Relaxed structures: amorphous Fe55B31Co14

A learned potential made each cell by melting and quenching, and DFT then relaxed it at 0 K.

A cell of the glass, with its volume free (B30Co14Fe54), relaxed in r2SCAN:
98
Lattice="9.8172 0 0 0 9.8172 0 0 0 9.8172" pbc="T T T"
B 1.515 2.458 0.503
Co 6.643 9.068 0.521
Fe 2.731 4.435 0.612
Fe 9.242 2.036 0.707
Fe 7.295 4.089 0.779
Fe 2.855 0.675 0.859
Fe 6.525 6.403 0.889
B 2.278 8.424 0.875
Fe 5 2.77 0.951
B 4.194 6.037 1.073
B 0.131 6.4 1.051
Fe 4.259 8.08 1.215
Fe 0.309 4.327 1.31
B 8.21 0.34 1.405
B 5.297 4.775 1.443
Fe 8.478 7.88 1.356
Fe 0.5 9.416 1.578
B 8.47 5.729 1.68
Co 2.139 6.505 1.685
B 1.042 1.548 1.924
Fe 5.096 0.364 2.013
B 6.205 8.03 2.168
Fe 2.5 2.796 2.342
Fe 7.138 2.027 2.486
B 3.336 1.067 2.914
Fe 3.754 4.618 2.893
B 0.54 2.833 3.043
Fe 5.267 6.382 2.997
Fe 2.699 8.886 2.99
Co 7.27 9.421 3.01
Fe 6.42 4.267 3.074
Fe 9.313 1.056 3.228
Fe 0.348 6.905 3.197
Co 4.767 2.414 3.269
Fe 8.821 4.443 3.312
Fe 7.597 6.721 3.381
B 0.67 9.105 3.642
Fe 1.394 4.627 3.667
Fe 5.159 8.533 3.92
B 6.045 0.887 3.986
Fe 3.044 6.777 4.013
Fe 1.688 1.079 4.251
B 7.67 3.058 4.34
Fe 8.761 8.649 4.599
Fe 4.133 0.652 4.811
Co 3.019 3.012 4.938
Co 4.871 5.078 5.036
Fe 7.854 1.19 5.084
Fe 9.735 2.887 5.124
B 2.889 5.019 5.088
B 6.603 9.422 5.115
B 1.476 6.108 5.188
B 3.504 8.424 5.202
Fe 5.744 2.829 5.315
B 4.792 7.132 5.34
Fe 1.316 8.118 5.313
Fe 7.35 4.859 5.366
Co 9.293 6.209 5.447
Fe 6.978 7.304 5.665
Co 0.18 0.415 6.117
B 7.735 2.932 6.16
Co 1.452 4.487 6.39
B 9.34 8.092 6.617
Fe 2.565 9.663 6.555
Fe 3.139 6.686 6.675
Fe 5.113 8.838 6.723
Co 7.76 9.363 6.803
Fe 4.228 1.718 6.918
Fe 1.767 2.188 6.875
Fe 3.89 4.086 7.043
Fe 5.575 6.028 7.046
Co 9.049 4.291 7.12
B 7.727 5.797 7.24
Fe 6.502 1.447 7.275
Fe 0.739 6.523 7.536
B 0.935 8.748 7.537
Fe 8.933 1.915 7.632
Fe 6.834 3.807 7.909
B 2.217 4.917 8.231
B 3.014 0.851 8.274
Fe 7.751 7.58 8.33
B 6.504 9.395 8.376
B 5.224 2.658 8.585
Fe 2.876 8.747 8.712
Co 1.061 0.803 8.806
Co 0.798 3.557 8.805
B 6.715 5.749 8.767
Fe 5.246 7.567 8.863
Fe 3.17 2.659 9.036
B 8.597 3.41 9.102
Co 4.847 0.555 9.173
Fe 4.932 4.771 9.209
Fe 8.8 5.561 9.226
Fe 3.016 6.549 9.195
Fe 8.747 9.66 9.161
Fe 0.655 7.851 9.499
B 1.134 5.67 9.558
Fe 7 1.647 9.707

A cell of the glass, with its volume free (B32Co14Fe56), relaxed in r2SCAN:
102
Lattice="9.9082 0 0 0 9.9082 0 0 0 9.9082" pbc="T T T"
Fe 1.031 4.627 0.143
Fe 8.36 4.784 0.093
Fe 4.872 9.884 0.124
B 8.657 0.322 0.212
Fe 1.704 2.246 0.178
Fe 3.451 6.057 0.383
Fe 9.104 2.445 0.822
Fe 2.742 0.161 0.897
Co 6.905 1.34 0.937
B 5.827 6.815 0.858
B 4.594 4.062 1.017
Fe 9.03 8.231 1.011
B 9.71 6.065 1.092
Fe 1.65 7.806 1.277
Fe 4.333 2.044 1.422
Fe 0.414 0.444 1.466
Fe 6.654 3.692 1.521
Fe 6.703 8.582 1.46
B 0.907 3.124 1.843
B 1.502 5.761 1.811
Fe 4.258 8.117 1.823
Co 7.548 6.154 2.011
B 5.527 0.276 2.061
Fe 2.808 4.04 2.065
Fe 5.042 5.612 2.309
B 3.057 6.416 2.528
B 7.964 2.509 2.616
Fe 9.227 4.32 2.6
Fe 8.243 0.365 2.702
Fe 2.129 1.694 2.744
B 1.84 9.542 2.692
B 9.756 2.051 2.837
B 4.939 3.578 2.787
B 0.21 8.714 2.783
Fe 9.9 6.72 2.903
B 6.049 7.303 2.892
Fe 3.838 0.211 3.338
Co 6.099 1.819 3.278
Co 1.789 5.502 3.817
Co 2.066 8.009 3.828
Fe 6.998 4.1 3.857
Fe 8.125 8.056 3.855
Fe 5.979 9.146 3.858
Co 1.106 3.293 4.031
B 8.433 5.854 4.014
Fe 4.254 7.353 4.193
Fe 3.988 4.903 4.294
Fe 0.353 0.208 4.38
Co 4.033 2.552 4.364
B 7.177 0.735 4.548
Fe 8.652 2.159 4.601
Fe 6.492 6.268 4.658
B 5.413 0.921 5.084
Fe 0.281 6.949 5.169
Fe 2.239 1.365 5.401
B 0.879 4.894 5.421
Fe 3.929 9.554 5.594
Co 5.456 4.225 5.949
Fe 8.464 4.622 5.864
B 4.698 6.246 5.882
Co 6.678 2.197 6.007
Fe 2.47 6.427 5.965
Co 5.805 7.989 6.126
B 9.647 8.767 6.101
Fe 0.569 3.062 6.241
Fe 7.766 9.631 6.155
Co 2.805 3.947 6.389
Fe 1.812 8.942 6.352
B 8.527 2.504 6.682
Fe 8.404 7.099 6.702
Fe 9.88 0.847 6.881
Fe 4.297 2.081 6.853
B 3.889 7.762 6.904
B 0.549 7.557 7.213
Fe 5.699 0.111 7.344
Fe 0.631 5.383 7.328
Fe 6.441 5.96 7.322
Fe 4.145 5.689 7.736
B 6.948 8.174 7.698
Fe 2.013 1.651 7.83
Fe 7.192 3.762 7.828
B 5.152 3.919 7.895
B 8.507 5.399 7.977
Fe 3.457 9.624 8.114
B 1.63 3.665 8.186
Fe 8.965 8.913 8.236
Fe 2.356 7.266 8.317
Co 7.955 1.441 8.395
Fe 9.518 3.268 8.407
B 2.362 5.209 8.469
Fe 5.609 2.107 8.893
Fe 5.07 7.694 8.885
B 0.039 1.155 9.107
Co 3.543 3.612 9.148
Fe 9.885 6.804 9.079
Fe 1.196 9.285 9.09
B 3.591 1.531 9.31
Fe 6.964 9.42 9.259
Fe 7.487 6.949 9.356
B 7.407 2.986 9.634
Co 5.71 5.06 9.623
B 3.237 8.311 9.84

A cell of the glass, with its volume free (B30Co14Fe54), relaxed in r2SCAN:
98
Lattice="9.8216 0 0 0 9.8216 0 0 0 9.8216" pbc="T T T"
Fe 8.007 3.754 0.131
Fe 1.513 6.734 0.081
B 3.508 7.347 0.114
B 0.31 9.201 0.233
Fe 8.675 6.061 0.338
Fe 8.079 8.639 0.376
Fe 4.153 1.082 0.493
B 9.719 2.502 0.557
B 4.402 8.681 0.7
Fe 2.321 9.219 0.743
B 6.471 5.332 0.786
B 4.028 3.037 1.232
Fe 6.172 9.482 1.353
Fe 2.049 2.177 1.544
Fe 2.686 4.679 1.567
B 0.792 5.888 1.714
Fe 9.442 0.626 1.797
Fe 6.313 2.063 1.783
B 8.404 2.499 1.751
Fe 4.769 6.956 1.867
Fe 9.777 7.963 1.944
Fe 0.141 3.881 2.02
Fe 7.149 6.878 2.149
Fe 2.499 7.408 2.218
Fe 5.148 4.477 2.279
Fe 3.966 9.685 2.523
Fe 7.487 4.234 2.642
B 7.825 8.937 2.577
Fe 4.049 2.223 3.124
Fe 1.538 0.112 3.217
B 1.427 5.216 3.241
Fe 9.199 5.885 3.231
B 5.859 2.97 3.65
B 5.573 6.14 3.57
Fe 9.122 2.152 3.707
B 8.274 7.68 3.739
Fe 1.75 2.877 3.797
Fe 5.787 8.222 3.825
Fe 6.637 0.656 3.924
B 0.122 4.124 4.031
Fe 3.438 5.994 4.002
Fe 1.025 7.481 4.053
B 7.271 6.196 4.195
Fe 9.105 9.474 4.227
B 4.596 0.476 4.325
Fe 3.247 8.615 4.517
Fe 5.701 4.624 4.844
B 0.746 1.222 4.899
Fe 7.278 2.631 5.045
Co 3.303 3.829 5.221
Fe 8.378 4.691 5.178
Fe 2.888 1.205 5.272
Fe 1.205 5.357 5.308
Fe 5.057 2.204 5.591
Fe 9.059 6.981 5.596
Fe 0.457 3.085 5.849
Co 7.142 8.652 5.76
Fe 1.042 9.301 5.902
Co 4.674 7.009 5.975
Fe 4.939 9.476 6.117
B 6.628 0.887 6.2
Fe 8.745 1.079 6.195
B 3.186 5.534 6.197
Fe 2.224 7.353 6.185
Fe 6.804 6.183 6.369
B 8.989 8.779 6.433
B 8.384 3.158 6.648
B 6.844 4.099 6.63
B 3.254 2.712 6.847
B 2.961 9.538 6.905
Co 1.643 1.416 7.274
Co 1.937 4.25 7.381
Fe 4.692 4.317 7.358
B 6.016 7.929 7.405
Co 8.857 4.885 7.562
Fe 0.579 6.536 7.711
Co 4.5 1.407 7.832
Fe 6.854 2.365 7.768
B 5.169 6.461 7.945
Co 8.072 7.504 7.928
Co 3.178 6.489 8.08
Co 6.725 9.717 8.065
Fe 9.559 2.59 8.219
Fe 9.292 9.711 8.169
Co 1.691 8.735 8.317
Fe 4.28 8.719 8.391
Co 6.729 5.23 8.548
B 2.863 0.559 8.725
Fe 3.036 2.95 9.098
B 2.573 5.036 9.201
B 9.697 7.778 9.211
Co 1.069 1.154 9.541
B 5.96 1.159 9.452
Fe 5.574 3.244 9.641
Fe 0.708 4.362 9.62
Fe 6.079 7.395 9.62
Fe 7.987 1.3 9.798
Co 4.484 5.377 9.783

A cell of the glass, with its volume free (B32Co14Fe56), relaxed in r2SCAN:
102
Lattice="9.9511 0 0 0 9.9511 0 0 0 9.9511" pbc="T T T"
Co 3.237 8.76 0.023
B 1.483 0.077 0.055
B 2.275 3.041 0.105
Fe 6.546 2.754 0.282
Fe 3.611 6.389 0.305
Co 6.156 5.1 0.442
Fe 5.856 7.747 0.451
Co 0.754 8.194 0.459
B 1.394 6.2 0.667
B 7.656 6.381 0.68
B 4.9 1.808 0.877
Co 9.596 0.282 1.081
B 0.356 4.837 1.105
Fe 0.671 2.549 1.216
Fe 8.421 4.313 1.242
Fe 7.018 0.457 1.357
Co 8.163 8.19 1.526
B 4.126 8.039 1.725
Fe 2.275 4.658 1.819
Fe 3.225 2.424 1.93
Fe 2.106 0.185 2.036
Co 4.505 0.166 1.954
Fe 2.264 7.282 2.187
B 6.764 3.815 2.31
Fe 4.715 4.363 2.273
Fe 9.482 6.301 2.401
Co 6.966 5.98 2.546
Fe 8.521 2.189 2.574
B 0.026 4.073 2.678
Co 5.729 2.118 2.836
B 8.616 9.873 2.83
B 0.311 0.757 2.911
Fe 5.834 8.276 2.903
Fe 0.371 8.549 2.99
B 8.193 4.301 3.285
Fe 1.275 2.487 3.51
Fe 3.539 8.786 3.624
B 3.04 3.912 3.663
Fe 1.325 5.451 3.919
Fe 7.996 8.032 3.891
B 4.995 0.22 4.048
Co 6.987 0.316 4.007
Fe 3.952 6.126 4.11
Fe 3.434 1.739 4.209
Fe 6.058 4.577 4.272
B 6.234 6.687 4.259
B 1.983 7.515 4.273
Fe 9.3 0.717 4.716
Fe 7.439 2.762 4.723
Fe 9.604 3.615 4.748
Fe 8.476 5.794 4.696
Fe 1.642 9.679 4.695
Fe 0.033 7.564 5.297
Fe 5.391 8.305 5.34
Fe 5.491 1.709 5.529
Fe 2.02 3.703 5.529
B 3.232 8.021 5.465
B 0.49 5.131 5.8
B 7.524 1.043 5.888
Fe 4.218 4.246 5.852
Fe 8.039 8.983 6.038
Fe 3.799 0.048 6.089
B 8.932 2.242 6.083
Fe 1.249 1.51 6.249
B 6.134 3.67 6.17
Fe 2.039 6.533 6.169
B 4.045 6.682 6.245
B 0.235 9.467 6.217
B 3.436 2.196 6.252
Fe 5.963 6.103 6.277
Co 7.843 4.672 6.583
B 8.062 6.914 6.607
B 6.709 7.943 7.14
Co 9.942 3.406 7.346
B 1.584 4.9 7.282
Fe 6.216 9.947 7.282
Fe 9.027 0.703 7.45
Fe 7.315 2.475 7.474
Fe 9.68 5.885 7.471
B 2.887 1.194 7.615
Fe 9.542 8.157 7.774
Fe 4.894 1.999 7.941
Fe 2.726 3.265 7.912
Fe 3.634 5.498 7.886
Fe 4.736 7.902 7.949
Fe 1.748 9.346 7.859
Fe 5.766 4.325 8.106
B 3.986 9.871 8.196
Co 7.227 6.564 8.537
Fe 1.751 6.889 8.591
Fe 1.018 1.754 8.816
B 7.022 1.039 8.909
Fe 8.245 4.356 8.906
B 5.263 6.144 8.981
B 9.923 9.794 9.109
Fe 1.179 4.531 9.267
Co 7.899 9.138 9.273
Co 5.409 0.1 9.606
Fe 8.732 2.015 9.632
Fe 3.173 1.237 9.724
Fe 9.415 6.401 9.774
Fe 4.125 3.858 9.877
